Relaxed structures: monolayer GaSe on 1T-TaS2

The learned potential PET-MAD placed the sheet on the contact. DFT then relaxed the sheet and the contact's outer planes.

The sheet on a slab of the contact (Ga14S36Se14Ta18), relaxed in r2SCAN+rVV10:
82
Lattice="-1.8751 9.7434 0 -7.5005 -6.4956 0 0 0 31.5163" pbc="T T F"
S -6.875 -4.691 7.183
S -4.375 -2.526 7.183
S -7.5 -1.443 7.183
S -1.875 -0.361 7.183
S -5 0.722 7.183
S -8.125 1.804 7.183
S -2.5 2.887 7.183
S -5.625 3.97 7.183
S -3.125 6.135 7.183
Ta -6.25 -2.887 8.73
Ta -3.75 -0.722 8.73
Ta -6.875 0.361 8.73
Ta -1.25 1.444 8.73
Ta -4.375 2.526 8.73
Ta -7.5 3.609 8.73
Ta -1.875 4.691 8.73
Ta -5 5.774 8.73
Ta -2.5 7.939 8.73
S -5 -4.33 10.271
S -2.5 -2.165 10.271
S -5.625 -1.083 10.271
S 0 0 10.271
S -3.125 1.083 10.271
S -6.25 2.165 10.271
S -0.625 3.248 10.271
S -3.75 4.33 10.271
S -1.25 6.496 10.271
S -4.363 -2.541 13.124
S -5.624 3.989 13.123
S -3.15 6.129 13.116
S -6.876 -4.691 13.198
S -1.884 -0.367 13.198
S -2.514 2.894 13.196
S -7.516 -1.474 13.276
S -4.98 0.73 13.282
S -8.153 1.817 13.273
Ta -6.099 -2.945 14.74
Ta -3.722 -0.876 14.743
Ta -6.884 0.353 14.713
Ta -4.406 2.694 14.749
Ta -7.39 3.705 14.734
Ta -2.04 4.743 14.745
Ta -2.639 7.829 14.744
Ta -1.266 1.45 14.757
Ta -4.995 5.772 14.754
S -8.116 -3.222 16.192
S -3.159 1.084 16.203
S -1.871 9.721 16.185
S -5.628 -1.089 16.281
S -6.26 2.164 16.277
S -1.262 6.495 16.282
S -2.519 -2.175 16.382
S -3.762 4.344 16.389
S -6.867 5.403 16.365
Se -5.082 -3.135 19.63
Se -6.959 0.105 19.602
Se -3.205 0.091 19.617
Se -8.824 3.355 19.631
Se -5.084 3.351 19.616
Se -1.344 3.351 19.626
Se -3.203 6.592 19.618
Ga -6.964 -2.054 20.775
Ga -3.2 -2.065 20.784
Ga -8.828 1.181 20.775
Ga -5.084 1.181 20.769
Ga -1.335 1.183 20.777
Ga -6.951 4.438 20.783
Ga -3.214 4.432 20.784
Ga -6.96 -2.059 23.208
Ga -3.203 -2.066 23.215
Ga -8.832 1.182 23.208
Ga -5.083 1.183 23.204
Ga -1.334 1.184 23.208
Ga -6.953 4.435 23.213
Ga -3.212 4.433 23.215
Se -5.085 -3.143 24.369
Se -6.956 0.104 24.37
Se -3.209 0.102 24.368
Se -8.832 3.349 24.365
Se -5.083 3.345 24.373
Se -1.332 3.349 24.367
Se -3.204 6.598 24.376

The sheet on a slab of the contact (Ga26S64Se26Ta32), relaxed in r2SCAN+rVV10:
148
Lattice="-3.7502 12.9912 0 -9.3756 -9.7434 0 0 0 31.4122" pbc="T T F"
S -8.907 -7.849 7.188
S -6.563 -5.413 7.188
S -9.844 -4.601 7.188
S -4.219 -2.977 7.188
S -7.5 -2.165 7.188
S -10.782 -1.353 7.188
S -1.875 -0.541 7.188
S -5.157 0.271 7.188
S -8.438 1.083 7.188
S -11.72 1.895 7.188
S -2.813 2.707 7.188
S -6.094 3.518 7.188
S -9.376 4.33 7.188
S -3.75 5.954 7.188
S -7.032 6.766 7.188
S -4.688 9.202 7.188
Ta -8.438 -5.954 8.702
Ta -6.094 -3.518 8.702
Ta -9.376 -2.707 8.702
Ta -3.75 -1.083 8.702
Ta -7.032 -0.271 8.702
Ta -10.313 0.541 8.702
Ta -1.406 1.353 8.702
Ta -4.688 2.165 8.702
Ta -7.969 2.977 8.702
Ta -11.251 3.789 8.702
Ta -2.344 4.601 8.702
Ta -5.625 5.413 8.702
Ta -8.907 6.225 8.702
Ta -3.281 7.849 8.702
Ta -6.563 8.661 8.702
Ta -4.219 11.097 8.702
S -7.032 -7.308 10.211
S -4.688 -4.872 10.211
S -7.969 -4.06 10.211
S -2.344 -2.436 10.211
S -5.625 -1.624 10.211
S -8.907 -0.812 10.211
S 0 0 10.211
S -3.281 0.812 10.211
S -6.563 1.624 10.211
S -9.844 2.436 10.211
S -0.938 3.248 10.211
S -4.219 4.06 10.211
S -7.5 4.872 10.211
S -1.875 6.496 10.211
S -5.157 7.308 10.211
S -2.813 9.743 10.211
S -10.787 -1.355 13.04
S -9.88 -4.553 13.116
S -7.551 -2.148 13.115
S -8.472 1.027 13.11
S -11.717 1.845 13.116
S -3.715 5.982 13.116
S -4.635 9.203 13.118
S -8.955 -7.852 13.181
S -6.607 -5.375 13.201
S -4.203 -2.938 13.183
S -1.848 -0.559 13.194
S -5.184 0.25 13.195
S -2.813 2.732 13.195
S -6.073 3.473 13.191
S -9.399 4.264 13.183
S -6.973 6.778 13.188
Ta -8.895 6.2 14.532
Ta -8.639 -5.914 14.658
Ta -6.129 -3.327 14.654
Ta -9.476 -2.612 14.671
Ta -3.701 -0.958 14.697
Ta -7.167 -0.308 14.702
Ta -10.352 0.409 14.672
Ta -1.531 1.321 14.7
Ta -4.59 2.053 14.698
Ta -7.925 2.78 14.658
Ta -11.417 3.67 14.657
Ta -2.328 4.729 14.704
Ta -5.447 5.334 14.653
Ta -3.153 7.884 14.672
Ta -6.437 8.812 14.659
Ta -4.117 11.009 14.705
S -7.055 -7.306 16.028
S -4.679 -4.862 16.024
S -7.498 4.846 16.038
S -7.974 -4.045 16.115
S -9.866 2.426 16.117
S -5.148 7.295 16.111
S -5.624 -1.589 16.211
S -0.038 -0.019 16.225
S -6.559 1.584 16.216
S -0.978 3.26 16.22
S -4.194 4.033 16.218
S -6.065 10.578 16.222
S -11.246 -3.225 16.276
S -8.937 -0.82 16.276
S -12.173 -0.025 16.279
S -3.28 0.808 16.335
Se -8.898 -4.63 19.529
Se -5.149 -4.619 19.536
Se -10.763 -1.374 19.527
Se -7.024 -1.375 19.526
Se -3.274 -1.37 19.522
Se -12.632 1.866 19.527
Se -8.875 1.869 19.527
Se -5.13 1.881 19.52
Se -1.385 1.863 19.519
Se -10.758 5.11 19.535
Se -7.004 5.132 19.537
Se -3.258 5.132 19.527
Se -5.139 8.384 19.528
Ga -8.89 -6.798 20.685
Ga -10.763 -3.537 20.691
Ga -7.025 -3.54 20.689
Ga -8.89 -0.292 20.691
Ga -5.144 -0.286 20.679
Ga -1.389 -0.298 20.679
Ga -10.755 2.946 20.688
Ga -7.003 2.959 20.685
Ga -3.255 2.958 20.678
Ga -8.888 6.205 20.692
Ga -5.131 6.217 20.689
Ga -7.02 9.459 20.686
Ga -3.261 9.452 20.691
Ga -8.887 -6.791 23.117
Ga -10.761 -3.537 23.123
Ga -7.019 -3.538 23.12
Ga -8.89 -0.29 23.123
Ga -5.142 -0.288 23.112
Ga -1.388 -0.296 23.112
Ga -10.76 2.951 23.119
Ga -7.009 2.959 23.117
Ga -3.258 2.959 23.111
Ga -8.888 6.205 23.122
Ga -5.133 6.21 23.12
Ga -7.016 9.454 23.118
Ga -3.261 9.45 23.123
Se -8.889 -4.626 24.281
Se -5.141 -4.619 24.278
Se -10.763 -1.374 24.286
Se -7.013 -1.372 24.278
Se -3.266 -1.371 24.273
Se -12.639 1.874 24.278
Se -8.883 1.875 24.281
Se -5.133 1.876 24.273
Se -1.388 1.87 24.273
Se -10.763 5.118 24.277
Se -7.009 5.124 24.277
Se -3.261 5.121 24.278
Se -5.14 8.374 24.282
